Relaxed structures from a DFT study of an O vacancy near the interface of orthorhombic Hf0.5Zr0.5O2(100) on amorphous SiO2

They can include metastable forms and reference structures, such as a clean host or a free molecule. Learned potentials proposed many of the starting structures, and made any amorphous part.

A periodic cell (Hf25O173Si37Zr25), relaxed in r2SCAN:
260
Lattice="11.3069 0 0 0.0483 11.343 0 0 0 25.8547" pbc="T T T"
O 9.68 7.997 0.003
O 11.178 10.28 0.034
O 6.723 1.071 0.161
O 2.869 6.012 0.167
O 4.937 7.655 0.226
O 9.298 1.881 0.272
O 0.334 6.783 0.318
O 7.257 8.844 0.251
O 4.87 4.118 0.405
O 2.438 10.924 0.37
Zr 9.107 4.124 0.94
Hf 1.086 4.975 0.941
Zr 2.418 1.849 0.951
Hf 3.549 9.304 1.056
Zr 11.29 8.614 1.187
Zr 4.642 5.845 1.296
Zr 6.83 10.697 1.274
Hf 10.46 0.62 1.436
Hf 5.908 2.781 1.361
Hf 8.228 7.404 1.399
O 8.795 10.744 1.739
O 4.249 1.596 1.775
O 10.912 3.685 1.82
O 6.594 6.2 1.854
O 1.857 8.448 1.879
O 7.689 3.325 2.428
O 2.026 3.421 2.438
O 5.317 10.091 2.405
O 0.936 1.097 2.461
O 8.897 5.615 2.579
O 9.911 7.933 2.558
O 6.481 1.029 2.749
O 3.213 5.593 2.671
O 4.159 7.925 2.656
O 11.036 10.243 2.686
O 0.702 6.125 2.934
O 5.29 4.03 3.009
O 7.483 8.681 2.963
O 3.008 10.729 3.026
O 9.783 1.624 3.11
Zr 4.594 0.514 3.621
Zr 0.262 2.862 3.617
Zr 2.422 7.337 3.621
Zr 7.062 5.122 3.651
Zr 9.269 9.706 3.723
Hf 7.947 1.822 4.024
Hf 3.431 4.087 4.024
Hf 10.308 6.308 4.013
Hf 5.649 8.599 3.961
Hf 1.255 10.893 3.983
O 3.493 1.995 4.455
O 10.329 4.247 4.512
O 5.82 6.537 4.465
O 1.24 8.803 4.496
O 8.089 11.108 4.525
O 0.507 1.294 5.036
O 5.066 10.347 5.034
O 7.296 3.567 5.067
O 2.756 5.824 5.13
O 9.572 8.102 5.058
O 1.678 3.567 5.231
O 8.472 5.84 5.219
O 6.185 1.307 5.346
O 3.943 8.094 5.261
O 10.714 10.394 5.276
O 4.684 4.258 5.726
O 0.186 6.53 5.718
O 6.962 8.818 5.674
O 2.474 11.091 5.718
O 9.167 2.024 5.763
Zr 2.309 1.814 6.29
Zr 9.11 4.094 6.303
Zr 4.578 6.359 6.288
Zr 0.077 8.643 6.277
Zr 6.856 10.898 6.295
Hf 10.37 0.644 6.618
Hf 8.13 7.438 6.594
Hf 3.653 9.69 6.615
Hf 5.862 2.888 6.676
Hf 1.37 5.148 6.66
O 6.437 6.235 7.108
O 1.933 8.562 7.126
O 4.142 1.745 7.187
O 10.957 3.982 7.163
O 8.683 10.844 7.176
O 0.83 1.145 7.611
O 9.897 7.966 7.648
O 7.629 3.446 7.736
O 3.152 5.669 7.702
O 5.406 10.246 7.668
O 8.79 5.704 7.846
O 11.04 10.233 7.837
O 2.007 3.405 7.934
O 4.288 7.992 7.865
O 6.528 1.174 7.999
O 7.515 8.572 8.328
O 9.766 1.763 8.43
O 0.758 6.271 8.35
O 3.063 10.826 8.381
O 5.242 3.964 8.451
Zr 6.952 5.241 8.919
Zr 2.51 7.452 8.889
Zr 9.219 9.755 8.9
Zr 4.739 0.654 8.974
Zr 0.184 2.906 8.957
Hf 10.218 6.439 9.192
Hf 1.217 10.847 9.163
Hf 5.703 8.729 9.295
Hf 7.943 1.94 9.362
Hf 3.415 4.064 9.354
O 1.201 8.783 9.647
O 5.696 6.622 9.687
O 10.29 4.368 9.821
O 3.531 1.991 9.996
O 8.281 11.294 9.973
O 0.617 1.237 10.129
O 9.61 8.17 10.242
O 2.742 5.848 10.264
O 5.16 10.486 10.272
O 7.284 3.723 10.444
O 8.412 5.995 10.412
O 10.71 10.403 10.382
O 3.894 8.241 10.542
O 1.588 3.577 10.595
O 6.198 1.473 10.663
O 7.038 8.98 10.942
O 11.319 6.557 11.035
O 4.625 4.296 11.128
O 2.244 10.86 11.127
O 9.161 2.231 11.16
Zr 2.171 1.593 11.531
Zr 9.059 4.299 11.514
Zr 4.457 6.455 11.46
Zr 0.148 8.686 11.46
Hf 10.019 0.445 11.695
Zr 6.753 10.97 11.711
Hf 8.25 7.581 11.844
Hf 1.253 5.277 11.881
Hf 5.916 3.057 12.069
O 6.389 6.434 12.165
O 1.848 8.266 12.291
Hf 3.359 9.562 12.333
O 10.875 4.01 12.53
O 0.276 1.507 12.639
O 8.469 11.175 12.617
O 3.025 5.861 12.829
O 9.903 8.199 12.896
O 3.465 0.961 12.964
O 8.77 5.826 13.013
O 10.98 10.351 12.966
O 5.202 10.425 13.122
O 6.043 1.361 13.192
O 1.936 3.301 13.197
O 4.623 7.812 13.183
O 7.372 3.859 13.263
Si 0.334 2.91 13.434
O 7.305 8.35 13.527
Si 6.113 7.31 13.576
Si 4.785 0.53 13.82
O 0.842 5.826 13.817
Si 10.352 9.291 14.037
Si 3.405 3.501 14.249
Si 7.786 5.195 14.167
O 2.716 9.867 14.199
Si 2.33 6.096 14.356
O 6.48 6.097 14.632
O 0.323 8.714 14.825
O 11.096 2.721 14.893
O 3.03 4.867 15.121
O 9.218 9.612 15.143
O 2.557 7.433 15.217
Si 1.892 8.916 15.199
O 4.742 0.662 15.444
O 2.885 2.39 15.404
O 8.668 4.999 15.502
O 0.386 0.293 15.982
Si 11.104 1.777 16.202
Si 4.066 1.86 16.356
O 5.073 3.147 16.531
O 9.529 7.355 16.457
O 9.541 1.594 16.585
Si 9.227 8.946 16.638
Si 9.411 5.767 16.736
O 1.796 9.538 16.713
O 10.803 4.995 17.048
Si 0.565 10.495 17.153
O 0.574 2.625 17.338
O 7.509 3.07 17.329
O 7.8 9.148 17.431
O 10.466 9.687 17.401
Si 6.043 3.568 17.754
O 3.621 1.443 17.868
Si 8.717 2.161 17.851
Si 11.096 3.804 18.125
O 8.643 5.572 18.129
O 6.101 5.145 18.157
O 0.871 11.328 18.51
O 8.098 0.916 18.659
O 9.748 3.082 18.711
Si 7.083 8.914 18.897
O 5.554 2.73 19.047
Si 7.338 5.805 19.014
O 5.468 9.064 19.177
Si 4.223 1.857 19.334
O 0.671 4.338 19.341
O 7.308 7.378 19.301
O 1.283 6.91 19.691
O 7.798 9.952 19.912
Si 8.45 0.06 19.977
Si 0.319 10.952 19.982
O 4.659 0.525 20.118
O 0.552 9.375 20.09
O 10.072 11.249 20.113
O 3.284 2.673 20.394
O 7.476 5.062 20.435
Si 1.166 5.444 20.374
O 3.089 8.743 20.412
Si 1.557 8.241 20.579
Si 4.697 8.801 20.603
O 2.634 5.113 20.932
O 0.998 0.45 21.135
O 7.967 0.898 21.247
O 5.083 4.365 21.203
O 5.193 7.447 21.349
Si 3.57 3.916 21.43
Si 4.676 0.166 21.703
Si 6.583 4.62 21.703
O 0.182 5.529 21.663
O 5.083 9.945 21.69
O 1.094 7.939 22.108
O 7.222 3.264 22.281
O 3.26 0.404 22.385
Si 7.228 1.666 22.423
O 5.729 1.076 22.524
Si 1.69 0.657 22.563
O 6.495 5.773 22.842
Si 0.458 6.623 22.833
Si 5.461 7.023 22.893
O 3.381 3.679 23.03
O 1.399 2.139 23.149
O 4.084 6.679 23.653
O 10.403 6.784 23.682
O 6.166 8.223 23.747
O 1.212 10.93 23.673
O 8.071 1.385 23.782
O 1.61 6.197 23.869
Si 2.512 2.857 24.129
Si 2.822 6.943 24.667
O 3.31 1.738 24.964
O 2.651 8.475 25.16
Si 7.918 1.904 25.279
Si 10.187 6.451 25.269
Si 5.875 8.682 25.251
Si 1.13 11.11 25.261
O 1.87 3.592 25.482
O 10.68 4.801 25.517
O 7.431 3.409 25.637
O 5.202 10.108 25.631
O 0.587 1.236 25.786
O 8.637 5.906 25.813

A periodic cell (Hf25O173Si37Zr25, charge +2), relaxed in r2SCAN:
260
Lattice="11.3069 0 0 0.0483 11.343 0 0 0 25.8547" pbc="T T T"
O 11.167 10.3 0.016
O 6.731 1.087 0.136
O 2.855 6.019 0.164
O 4.928 7.667 0.203
O 7.25 8.85 0.235
O 9.302 1.914 0.3
O 0.317 6.785 0.306
O 2.433 10.927 0.348
O 4.863 4.123 0.396
Zr 2.425 1.856 0.926
Zr 9.105 4.138 0.927
Hf 1.074 4.976 0.898
Hf 3.542 9.294 0.995
Zr 11.286 8.625 1.15
Zr 6.824 10.708 1.232
Hf 5.915 2.79 1.339
Zr 4.638 5.856 1.265
Hf 10.465 0.629 1.414
Hf 8.226 7.417 1.373
O 8.791 10.751 1.728
O 4.256 1.606 1.759
O 10.911 3.711 1.817
O 6.587 6.215 1.843
O 1.851 8.466 1.865
O 0.934 1.113 2.442
O 7.688 3.344 2.422
O 2.034 3.436 2.432
O 5.321 10.111 2.378
O 9.912 7.947 2.534
O 8.894 5.631 2.571
O 4.159 7.948 2.631
O 6.495 1.041 2.73
O 3.237 5.612 2.672
O 11.041 10.251 2.668
O 0.711 6.144 2.931
O 5.294 4.029 3.008
O 7.484 8.689 2.956
O 3.01 10.756 3.024
O 9.788 1.635 3.106
Zr 4.598 0.531 3.584
Zr 0.268 2.878 3.588
Zr 7.052 5.139 3.623
Zr 2.421 7.35 3.579
Zr 9.262 9.723 3.682
Hf 5.644 8.617 3.925
Hf 7.95 1.841 3.994
Hf 3.434 4.098 4.003
Hf 10.309 6.324 3.979
Hf 1.257 10.908 3.951
O 3.494 2.006 4.452
O 10.332 4.266 4.507
O 5.812 6.555 4.46
O 1.253 8.816 4.496
O 8.102 11.129 4.525
O 0.513 1.305 5.005
O 9.579 8.116 5.039
O 5.07 10.363 5.009
O 7.301 3.586 5.059
O 2.756 5.843 5.126
O 1.68 3.585 5.237
O 8.463 5.863 5.202
O 3.939 8.114 5.249
O 6.184 1.328 5.335
O 10.709 10.405 5.251
O 4.687 4.277 5.728
O 0.18 6.543 5.72
O 6.966 8.838 5.663
O 2.468 11.104 5.72
O 9.17 2.053 5.761
Zr 0.084 8.647 6.23
Zr 2.316 1.824 6.257
Zr 9.109 4.123 6.257
Zr 4.577 6.376 6.253
Zr 6.854 10.911 6.259
Hf 10.369 0.655 6.55
Hf 5.87 2.905 6.648
Hf 1.381 5.173 6.639
Hf 8.138 7.461 6.554
Hf 3.655 9.702 6.579
O 6.44 6.269 7.102
O 4.143 1.775 7.192
O 10.96 4.006 7.161
O 1.921 8.605 7.153
O 8.678 10.88 7.183
O 0.805 1.167 7.556
O 9.895 7.996 7.645
O 5.393 10.268 7.636
O 7.636 3.465 7.723
O 3.153 5.69 7.703
O 8.803 5.726 7.825
O 11.038 10.242 7.796
O 4.279 8.009 7.858
O 6.538 1.185 7.991
O 2.017 3.425 7.956
O 7.523 8.601 8.324
O 0.758 6.3 8.365
O 3.064 10.861 8.396
O 9.785 1.768 8.457
O 5.253 3.989 8.463
Zr 4.734 0.671 8.939
Zr 0.166 2.955 8.898
Zr 6.963 5.276 8.868
Zr 2.514 7.477 8.883
Zr 9.222 9.772 8.857
Hf 1.194 10.839 9.062
Hf 10.208 6.468 9.17
Hf 7.961 1.95 9.312
Hf 3.431 4.098 9.331
Hf 5.699 8.739 9.255
O 5.686 6.618 9.683
O 1.253 8.852 9.693
O 10.276 4.378 9.823
O 0.767 1.27 10.02
O 3.568 2.037 10.036
O 8.295 11.305 10.02
O 9.615 8.213 10.244
O 5.197 10.492 10.217
O 2.763 5.862 10.269
O 7.301 3.737 10.397
O 8.404 6.024 10.404
O 10.75 10.468 10.356
O 6.183 1.46 10.622
O 1.575 3.63 10.636
O 3.899 8.255 10.555
O 6.996 8.976 10.937
O 11.3 6.576 11.037
O 9.068 2.22 11.222
O 4.652 4.292 11.202
Zr 2.102 1.639 11.417
Zr 4.488 6.483 11.439
O 2.409 11.005 11.37
Zr 9.06 4.334 11.509
Zr 0.12 8.724 11.461
Hf 9.869 0.377 11.694
Zr 6.715 10.961 11.663
Hf 8.249 7.621 11.838
Hf 6.038 3.051 11.913
Hf 1.244 5.326 11.853
O 6.392 6.498 12.178
O 1.805 8.235 12.299
Hf 3.34 9.487 12.444
O 0.163 1.473 12.503
O 10.865 4.008 12.521
O 8.43 10.927 12.609
O 3.069 5.849 12.824
O 9.904 8.18 12.897
O 8.771 5.857 13.009
O 10.976 10.325 12.975
O 4.848 10.973 13.021
O 6.477 1.389 13.19
O 7.323 3.936 13.227
O 4.646 7.915 13.195
O 1.844 3.031 13.301
Si 0.173 2.807 13.39
O 4.227 2.365 13.495
O 7.288 8.438 13.521
Si 6.127 7.371 13.589
Si 5.132 0.936 13.941
O 0.914 5.63 13.856
Si 10.363 9.251 14.059
Si 7.772 5.236 14.16
Si 2.402 5.953 14.345
O 2.719 9.745 14.298
Si 3.044 3.131 14.435
O 6.474 6.155 14.635
O 10.974 2.556 14.848
O 0.327 8.598 14.805
O 3.155 4.627 14.984
O 9.243 9.584 15.17
O 2.568 7.265 15.254
Si 1.876 8.763 15.258
O 4.98 0.811 15.542
O 8.625 4.981 15.497
O 2.796 2.12 15.651
O 0.328 0.188 15.993
Si 10.999 1.656 16.207
O 9.499 7.316 16.443
O 9.442 1.484 16.589
Si 4.124 1.803 16.556
O 4.926 3.219 16.659
Si 9.382 5.735 16.739
Si 9.208 8.904 16.665
O 1.755 9.402 16.754
O 10.77 4.941 17.004
Si 0.55 10.403 17.183
O 0.482 2.558 17.291
O 7.424 3.026 17.27
O 10.451 9.611 17.446
O 7.782 9.109 17.451
Si 8.624 2.115 17.835
Si 6.02 3.6 17.811
O 3.746 1.293 18.025
Si 11.028 3.751 18.096
O 8.641 5.54 18.144
O 6.11 5.168 18.196
O 0.905 11.264 18.504
O 8.002 0.905 18.686
O 9.666 3.048 18.663
Si 7.092 8.889 18.939
O 5.601 2.749 19.115
Si 7.361 5.794 19.067
O 5.477 9.03 19.208
O 0.604 4.284 19.31
O 7.354 7.363 19.363
Si 4.337 1.811 19.473
O 1.211 6.866 19.665
O 7.819 9.932 19.935
Si 8.443 0.052 19.987
Si 0.319 10.931 19.98
O 10.078 11.289 20.041
O 0.52 9.351 20.117
O 4.863 0.53 20.263
Si 1.106 5.395 20.345
O 3.066 8.662 20.356
O 3.326 2.614 20.457
O 7.488 5.012 20.468
Si 1.527 8.192 20.554
Si 4.666 8.732 20.608
O 2.58 5.054 20.879
O 1.016 0.432 21.118
O 5.049 4.42 21.18
O 7.986 0.869 21.277
O 5.18 7.377 21.338
Si 3.556 3.919 21.432
Si 6.552 4.582 21.715
O 0.149 5.479 21.655
O 4.997 9.844 21.743
Si 4.725 0.085 21.82
O 1.103 7.881 22.091
O 7.096 3.185 22.284
O 3.281 0.413 22.398
Si 1.706 0.654 22.545
Si 7.24 1.598 22.47
O 5.812 0.88 22.71
Si 0.443 6.58 22.814
O 6.485 5.726 22.866
Si 5.456 6.981 22.888
O 3.384 3.708 23.036
O 1.412 2.139 23.126
O 4.071 6.665 23.65
O 10.39 6.775 23.661
O 6.174 8.187 23.729
O 1.214 10.931 23.654
O 8.167 1.415 23.792
O 1.588 6.159 23.868
Si 2.513 2.862 24.11
Si 2.8 6.927 24.643
O 3.314 1.749 24.953
O 2.626 8.462 25.138
Si 10.174 6.458 25.245
Si 5.877 8.679 25.217
Si 1.125 11.121 25.237
Si 7.939 1.924 25.277
O 1.864 3.591 25.467
O 10.668 4.802 25.496
O 7.432 3.424 25.632
O 5.2 10.108 25.591
O 0.588 1.247 25.769
O 8.629 5.917 25.804
O 9.672 8.009 25.831

A periodic cell (Hf25O173Si37Zr25, charge +1, net moment 1 μB), relaxed in r2SCAN:
260
Lattice="11.3069 0 0 0.0483 11.343 0 0 0 25.8547" pbc="T T T"
O 9.679 7.992 0.019
O 11.203 10.268 0.02
O 6.755 1.046 0.112
O 2.866 6.008 0.172
O 4.931 7.645 0.222
O 9.321 1.861 0.256
O 0.33 6.769 0.332
O 7.253 8.823 0.252
O 4.882 4.103 0.396
O 2.458 10.927 0.384
Zr 2.435 1.836 0.947
Zr 9.117 4.104 0.931
Hf 1.085 4.962 0.941
Hf 3.559 9.307 1.088
Zr 11.304 8.606 1.183
Hf 5.926 2.759 1.335
Zr 4.647 5.83 1.287
Zr 6.847 10.69 1.256
Hf 10.476 0.601 1.424
Hf 8.233 7.39 1.405
O 8.813 10.717 1.728
O 4.269 1.57 1.762
O 10.923 3.666 1.816
O 6.594 6.185 1.856
O 1.863 8.433 1.899
O 7.7 3.304 2.409
O 2.038 3.401 2.444
O 5.342 10.07 2.404
O 0.953 1.075 2.458
O 8.903 5.593 2.578
O 9.931 7.909 2.561
O 6.506 1.009 2.72
O 3.236 5.57 2.681
O 4.168 7.906 2.664
O 11.052 10.224 2.683
O 0.718 6.093 2.94
O 5.301 3.99 3.003
O 7.501 8.65 2.973
O 3.028 10.699 3.025
O 9.8 1.604 3.1
Zr 4.623 0.494 3.611
Zr 0.278 2.835 3.611
Zr 7.063 5.094 3.64
Zr 2.432 7.306 3.621
Zr 9.285 9.676 3.717
Hf 7.964 1.796 4.005
Hf 3.442 4.056 4.023
Hf 10.316 6.279 4.007
Hf 5.663 8.569 3.958
Hf 1.272 10.865 3.978
O 3.495 1.959 4.45
O 10.343 4.215 4.51
O 5.824 6.506 4.471
O 1.262 8.775 4.511
O 8.101 11.083 4.513
O 0.521 1.263 5.036
O 7.309 3.531 5.049
O 5.072 10.315 5.023
O 2.76 5.792 5.145
O 9.587 8.069 5.057
O 8.477 5.806 5.212
O 6.184 1.274 5.314
O 1.694 3.535 5.257
O 3.953 8.061 5.27
O 10.726 10.36 5.269
O 4.696 4.229 5.722
O 0.191 6.492 5.726
O 6.98 8.789 5.669
O 2.477 11.058 5.729
O 9.18 1.986 5.758
Zr 2.322 1.779 6.294
Zr 9.122 4.06 6.286
Zr 4.576 6.324 6.284
Zr 0.09 8.602 6.273
Zr 6.868 10.862 6.272
Hf 10.39 0.609 6.597
Hf 5.868 2.846 6.65
Hf 8.145 7.401 6.581
Hf 3.654 9.651 6.607
Hf 1.371 5.118 6.68
O 6.432 6.223 7.111
O 1.936 8.519 7.15
O 4.154 1.7 7.177
O 10.963 3.951 7.177
O 8.704 10.797 7.167
O 0.843 1.115 7.622
O 5.407 10.199 7.638
O 7.633 3.4 7.699
O 3.155 5.639 7.737
O 9.907 7.927 7.651
O 8.793 5.662 7.83
O 11.079 10.198 7.829
O 4.276 7.954 7.878
O 6.548 1.114 7.958
O 2 3.393 8.003
O 7.527 8.522 8.321
O 9.796 1.71 8.425
O 5.222 3.931 8.426
O 0.756 6.262 8.376
O 3.071 10.796 8.401
Zr 4.769 0.578 8.944
Zr 6.953 5.204 8.89
Zr 2.511 7.435 8.91
Zr 9.244 9.688 8.866
Zr 0.157 2.892 8.993
Hf 1.218 10.868 9.147
Hf 10.199 6.343 9.214
Hf 7.97 1.875 9.31
Hf 3.443 4.072 9.346
Hf 5.712 8.639 9.278
O 5.634 6.524 9.717
O 1.309 8.84 9.718
O 10.279 4.316 9.837
O 3.562 1.989 9.953
O 8.315 11.223 9.964
O 0.698 1.233 10.186
O 5.208 10.396 10.217
O 7.181 3.628 10.308
O 2.726 5.826 10.339
O 9.628 8.12 10.253
O 10.755 10.365 10.346
O 8.329 5.97 10.415
O 6.204 1.332 10.599
O 3.906 8.183 10.59
O 1.606 3.556 10.728
O 7.043 8.899 10.907
O 0.045 6.545 11.012
O 9.132 2.142 11.136
O 4.617 4.259 11.211
O 2.461 10.999 11.313
Zr 2.334 1.664 11.517
Zr 4.448 6.396 11.523
Zr 0.14 8.645 11.451
Hf 9.987 0.365 11.645
Zr 8.848 4.226 11.587
Zr 6.792 10.854 11.666
Hf 6 2.934 11.904
Hf 1.254 5.301 11.885
Hf 8.266 7.549 11.851
O 6.357 6.498 12.213
O 1.83 8.188 12.328
Hf 3.369 9.462 12.374
O 10.75 4.024 12.574
O 8.531 10.937 12.564
O 0.159 1.419 12.743
O 4.025 1.808 12.852
O 9.912 8.16 12.916
O 11.037 10.288 12.928
O 3.054 5.756 13.037
O 5.031 10.67 13.019
O 8.692 5.879 13.071
O 6.455 1.311 13.184
O 4.596 7.883 13.231
Si 0.179 2.867 13.319
O 1.812 3.288 13.333
O 7.19 3.955 13.327
O 7.259 8.486 13.48
Si 6.103 7.416 13.597
Si 5.014 0.805 13.717
O 0.734 5.906 13.774
Si 10.348 9.284 14.02
Si 7.688 5.262 14.201
O 2.683 9.895 14.217
Si 2.185 6.141 14.404
O 6.447 6.244 14.698
O 0.295 8.733 14.873
O 0.264 2.868 15.017
Si 1.965 3.417 14.991
O 9.215 9.645 15.126
Si 1.863 8.953 15.221
O 4.831 0.912 15.338
O 2.517 7.452 15.258
O 2.406 4.854 15.454
O 8.589 5.023 15.531
O 2.694 2.212 15.672
O 0.308 0.337 16.028
Si 11.112 1.818 16.311
Si 4.122 1.92 16.4
O 9.517 1.865 16.406
O 9.493 7.386 16.44
O 4.919 3.337 16.552
Si 9.185 8.977 16.617
Si 9.357 5.807 16.731
O 1.77 9.589 16.733
O 10.754 5.004 17.01
O 7.398 3.113 17.222
Si 0.519 10.501 17.189
O 0.544 2.679 17.449
O 7.755 9.175 17.404
O 10.415 9.71 17.411
Si 8.638 2.252 17.739
Si 5.987 3.699 17.736
O 3.785 1.393 17.893
O 6.104 5.261 18.146
Si 10.996 3.883 18.172
O 8.646 5.619 18.156
O 0.769 0.024 18.523
O 8.152 0.924 18.495
O 9.637 3.134 18.669
Si 7.053 8.969 18.887
O 5.581 2.842 19.039
Si 7.34 5.881 19.044
O 5.436 9.075 19.169
O 7.342 7.453 19.335
Si 4.318 1.887 19.369
O 0.549 4.411 19.383
O 1.264 6.947 19.712
Si 8.421 0.152 19.901
O 7.744 10.059 19.86
Si 0.277 10.985 20.007
O 0.507 9.405 20.087
O 10.033 11.312 20.12
O 4.824 0.597 20.162
O 3.312 2.68 20.376
O 7.453 5.102 20.443
Si 1.125 5.491 20.408
O 3.055 8.792 20.409
Si 1.526 8.285 20.595
Si 4.665 8.819 20.601
O 2.589 5.095 20.913
O 7.902 1.065 21.105
O 0.977 0.464 21.151
O 5.055 4.423 21.189
O 5.151 7.46 21.34
Si 3.556 3.93 21.426
Si 4.724 0.183 21.734
Si 6.551 4.662 21.712
O 0.154 5.578 21.695
O 5.066 9.952 21.689
O 1.068 7.988 22.124
O 3.277 0.462 22.327
O 7.163 3.305 22.306
Si 7.239 1.707 22.407
Si 1.708 0.673 22.564
O 5.784 1.034 22.602
O 6.474 5.814 22.845
Si 0.44 6.672 22.861
Si 5.431 7.056 22.892
O 3.381 3.686 23.022
O 1.401 2.151 23.149
O 8.144 1.417 23.726
O 4.059 6.704 23.652
O 10.384 6.814 23.702
O 6.141 8.256 23.737
O 1.272 10.927 23.671
O 1.598 6.231 23.878
Si 2.518 2.861 24.13
Si 2.812 6.962 24.687
O 3.32 1.735 24.95
Si 7.952 1.89 25.242
O 2.634 8.487 25.189
Si 10.182 6.447 25.282
Si 5.867 8.678 25.256
Si 1.161 11.099 25.259
O 1.882 3.589 25.484
O 10.685 4.793 25.509
O 7.452 3.389 25.615
O 5.2 10.104 25.645
O 0.608 1.225 25.779
O 8.639 5.894 25.819
